Relaxed structures: YPbPI2

Hydrostatic pressure was applied to YPbPI2. The atoms and the lattice relaxed at each pressure.

YPbPI2 (P-6m2), unstable to distortion according to a learned potential, relaxed in PBE+D3(BJ):
{"group": "P-6m2", "cell": {"a": 4.496, "c": 11.868}, "sites": [["I", "2i", "2/3", "1/3", 0.328], ["P", "1e", "2/3", "1/3", 0], ["Pb", "1d", "1/3", "2/3", 0.5], ["Y", "1a", 0, 0, 0]]}

YPbPI2 (P-6m2), at 2 GPa, relaxed in PBE+D3(BJ):
{"group": "P-6m2", "cell": {"a": 4.414, "c": 11.199}, "sites": [["I", "2i", "2/3", "1/3", 0.3171], ["P", "1e", "2/3", "1/3", 0], ["Pb", "1d", "1/3", "2/3", 0.5], ["Y", "1a", 0, 0, 0]]}

YPbPI2 (P-6m2), at 4 GPa, relaxed in PBE+D3(BJ):
{"group": "P-6m2", "cell": {"a": 4.35, "c": 10.86}, "sites": [["I", "2i", "2/3", "1/3", 0.3115], ["P", "1e", "2/3", "1/3", 0], ["Pb", "1d", "1/3", "2/3", 0.5], ["Y", "1a", 0, 0, 0]]}

YPbPI2 (P-6m2), at 6 GPa, relaxed in PBE+D3(BJ):
{"group": "P-6m2", "cell": {"a": 4.291, "c": 10.613}, "sites": [["I", "2i", "2/3", "1/3", 0.3063], ["P", "1e", "2/3", "1/3", 0], ["Pb", "1d", "1/3", "2/3", 0.5], ["Y", "1a", 0, 0, 0]]}
